Relaxed surfaces of SO6Be7 (R3)

Miller indices refer to the conventional cell with roughly a = 7.4 Å, c = 6.9 Å. A slab's termination, or an adsorbate's site, needn't be the most stable one. Unless it was free, the lattice is the bulk crystal's, which may come from another functional.

A (41-50) slab (56 Be, 48 O and 8 S atoms), relaxed in r2SCAN+rVV10 with the first 54 atoms held:
112
Lattice="6.87 0 0 2.29 11.3141 0 0 0 23.812" pbc="T T F"
Be 5.118 0.036 9.803
O 6.789 0.025 9.831
Be 0.538 1.603 9.764
O 2.209 1.632 9.759
Be 2.584 3.233 9.798
S 4.576 3.233 9.798
Be 5.267 5.088 9.78
O 2.346 6.414 9.771
O 4.499 8.04 9.803
Be 2.828 8.059 9.826
O 6.926 9.746 9.767
O 6.926 4.851 9.855
Be 7.557 6.361 10.013
Be 2.977 5.522 10.999
Be 2.977 1.047 11.18
O 6.926 2.373 11.171
O 2.209 4 11.203
Be 7.408 4.018 11.225
O 4.636 5.706 11.167
Be 5.118 7.309 11.203
O 6.789 7.299 11.23
O 2.209 8.906 11.159
Be 7.408 8.877 11.164
Be 2.584 10.506 11.197
S 4.576 10.506 11.197
O 4.636 0.81 11.255
Be 5.267 2.32 11.413
Be 0.687 1.482 12.399
O 2.346 1.665 12.566
Be 2.828 3.268 12.603
O 4.499 3.258 12.63
Be 5.118 4.836 12.564
O 6.789 4.865 12.559
S 2.286 6.465 12.597
Be 7.164 6.465 12.597
Be 2.977 8.32 12.58
O 6.926 9.647 12.57
Be 7.408 11.291 12.625
O 9.079 11.273 12.603
O 4.636 8.084 12.655
Be 5.267 9.593 12.813
Be 7.557 8.755 13.799
Be 2.828 0.795 13.963
O 4.499 0.824 13.959
Be 4.874 2.424 13.997
S 6.866 2.424 13.997
Be 7.557 4.28 13.979
O 4.636 5.606 13.97
O 6.789 7.232 14.002
Be 5.118 7.251 14.025
O 2.346 8.938 13.966
Be 2.828 10.542 14.002
O 4.499 10.531 14.03
O 2.346 4.043 14.054
S 2.301 11.299 6.489
O 4.557 3.296 7.037
O 6.838 4.742 7.1
Be 7.712 6.018 7.052
O 2.326 6.438 7.066
O 4.364 8.187 7.118
O 6.671 9.807 7.101
Be 0.851 1.625 7.221
O 2.366 1.735 7.181
Be 7.305 11.168 7.18
Be 5.283 4.64 7.293
Be 2.869 7.909 7.28
Be 5.158 9.515 7.251
Be 3.056 3.092 7.359
Be 5.253 2.292 8.129
Be 4.882 7.265 8.331
S 6.847 7.273 8.293
Be 2.858 0.803 8.404
O 4.553 0.78 8.382
O 6.92 2.398 8.361
Be 7.432 4.009 8.396
O 2.22 4.068 8.392
Be 2.867 5.616 8.352
O 4.534 5.665 8.351
O 2.283 8.925 8.438
Be 7.503 9.118 8.353
O 4.557 10.509 8.386
Be 2.908 10.45 8.46
Be 5.24 9.568 9.629
Be 2.996 5.528 14.167
Be 5.21 4.775 15.322
O 6.872 4.907 15.346
Be 5.234 0.249 15.429
O 2.315 1.594 15.429
O 4.494 3.267 15.386
O 2.296 6.43 15.442
Be 7.455 6.445 15.389
Be 2.918 7.994 15.437
O 4.56 8.035 15.391
Be 4.908 9.713 15.444
O 0.013 0.014 15.472
Be 2.815 3.193 15.455
S 6.871 9.714 15.507
Be 0.664 1.518 15.673
Be 3.028 0.612 16.485
Be 5.242 2.36 16.525
Be 7.469 3.858 16.461
Be 2.95 10.308 16.543
O 2.11 4.043 16.634
Be 2.749 5.426 16.607
Be 5.409 7.246 16.554
O 4.531 1.006 16.666
O 6.957 7.228 16.696
Be 7.801 8.494 16.738
O 2.412 8.85 16.706
O 4.448 10.619 16.703
O 6.773 2.514 16.752
S 4.606 5.586 17.296

A (41-50) slab (84 Be, 72 O and 12 S atoms), relaxed in r2SCAN+rVV10 with the first 56 atoms held:
168
Lattice="6.87 0 0 2.29 11.3141 0 0 0 29.411" pbc="T T F"
Be 0.687 1.482 12.399
O 2.346 1.665 12.566
Be 2.828 3.268 12.603
O 4.499 3.258 12.63
Be 5.118 4.836 12.564
O 6.789 4.865 12.559
S 2.286 6.465 12.597
Be 7.164 6.465 12.597
Be 2.977 8.32 12.58
O 6.926 9.647 12.57
Be 7.408 11.291 12.625
O 9.079 11.273 12.603
O 4.636 8.084 12.655
Be 5.267 9.593 12.813
Be 7.557 8.755 13.799
Be 2.828 0.795 13.963
O 4.499 0.824 13.959
Be 4.874 2.424 13.997
S 6.866 2.424 13.997
Be 7.557 4.28 13.979
O 4.636 5.606 13.97
O 6.789 7.232 14.002
Be 5.118 7.251 14.025
O 2.346 8.938 13.966
Be 2.828 10.542 14.002
O 4.499 10.531 14.03
O 2.346 4.043 14.054
Be 2.977 5.553 14.213
Be 5.267 4.714 15.199
Be 5.267 0.239 15.379
O 2.346 1.565 15.37
Be 2.828 3.21 15.425
O 4.499 3.191 15.402
O 6.926 4.898 15.366
O 2.209 6.49 15.43
Be 7.408 6.501 15.402
Be 2.828 8.068 15.363
O 4.499 8.097 15.358
Be 4.874 9.698 15.397
S 6.866 9.698 15.397
O 0.056 0.002 15.454
Be 0.687 1.512 15.612
Be 2.977 0.674 16.598
O 4.636 0.857 16.766
O 6.789 2.45 16.829
Be 5.118 2.46 16.802
Be 7.408 4.028 16.763
O 2.209 4.057 16.758
Be 2.584 5.657 16.796
S 4.576 5.657 16.796
Be 5.267 7.512 16.779
O 2.346 8.839 16.77
Be 2.828 10.483 16.824
O 4.499 10.465 16.802
O 6.926 7.276 16.854
Be 7.557 8.785 17.012
S 2.291 11.311 6.473
O 4.568 3.285 7.056
O 6.851 4.723 7.12
Be 7.723 5.997 7.052
O 2.334 6.423 7.077
O 4.35 8.191 7.128
O 6.661 9.814 7.111
Be 0.856 1.619 7.236
O 2.371 1.728 7.209
Be 7.299 11.173 7.185
Be 5.294 4.628 7.319
Be 2.858 7.902 7.292
Be 5.147 9.517 7.261
Be 3.069 3.083 7.383
Be 5.27 2.279 8.141
Be 4.873 7.261 8.336
S 6.837 7.274 8.256
Be 2.862 0.799 8.427
O 4.551 0.774 8.396
O 6.936 2.385 8.383
Be 7.451 3.99 8.414
O 2.239 4.057 8.415
Be 2.878 5.609 8.368
O 4.544 5.657 8.372
O 2.266 8.928 8.44
Be 7.484 9.122 8.362
Be 2.895 10.45 8.429
O 4.546 10.511 8.396
Be 5.215 9.574 9.645
Be 5.117 0.028 9.817
O 6.779 0.014 9.76
Be 0.544 1.576 9.798
O 2.227 1.632 9.813
Be 2.614 3.22 9.828
S 4.607 3.218 9.811
Be 5.291 5.081 9.817
O 2.345 6.427 9.774
O 4.492 8.046 9.803
Be 2.819 8.083 9.845
O 6.886 9.736 9.789
O 6.947 4.846 9.867
Be 7.548 6.377 9.956
Be 2.973 5.534 11
Be 2.978 1.046 11.192
O 6.931 2.364 11.178
O 2.219 4.005 11.204
Be 7.419 4.027 11.23
O 4.636 5.707 11.173
Be 5.116 7.313 11.192
O 6.789 7.295 11.198
O 2.201 8.911 11.157
Be 7.392 8.877 11.158
Be 2.576 10.504 11.168
S 4.557 10.517 11.222
O 4.642 0.803 11.258
Be 5.273 2.316 11.426
Be 2.974 7.938 17.989
O 6.78 0.025 18.145
S 2.294 1.622 18.184
Be 7.178 1.629 18.185
Be 2.976 3.476 18.187
O 6.926 4.803 18.211
O 2.207 6.415 18.198
Be 7.398 6.445 18.236
O 4.63 8.124 18.164
Be 5.106 9.734 18.189
O 6.783 9.737 18.214
Be 7.408 11.301 18.181
O 4.643 3.232 18.259
Be 5.269 4.749 18.421
Be 7.564 3.926 19.456
O 6.763 7.297 19.549
Be 2.942 10.729 19.516
O 4.635 0.775 19.636
Be 5.151 2.396 19.601
O 6.824 2.391 19.581
O 2.36 4.081 19.577
Be 2.825 5.681 19.582
O 4.511 5.663 19.633
Be 5.102 7.262 19.559
S 2.275 8.866 19.571
Be 7.155 8.916 19.566
O 4.615 10.501 19.589
Be 2.988 0.678 19.76
O 6.872 0.048 20.916
Be 7.499 11.245 20.942
Be 0.598 1.583 20.971
O 2.304 1.571 21.033
Be 2.938 3.135 21.035
O 4.579 3.181 20.989
Be 7.512 6.724 21.02
O 4.591 8.06 21.012
Be 5.094 9.657 21.018
O 6.775 9.74 20.963
Be 4.911 4.856 21.05
S 6.873 4.87 21.148
O 2.295 6.476 21.059
Be 2.943 7.979 21.26
Be 2.891 10.321 22.026
Be 5.419 2.385 22.146
Be 2.945 5.457 22.131
Be 5.306 7.085 22.076
Be 7.521 8.835 22.106
Be 2.759 0.568 22.197
O 4.402 10.503 22.199
O 6.968 2.361 22.281
Be 0.947 3.625 22.344
O 2.425 3.99 22.301
O 4.44 5.778 22.297
O 6.808 7.485 22.255
O 2.185 8.984 22.327
S 4.61 0.731 22.91
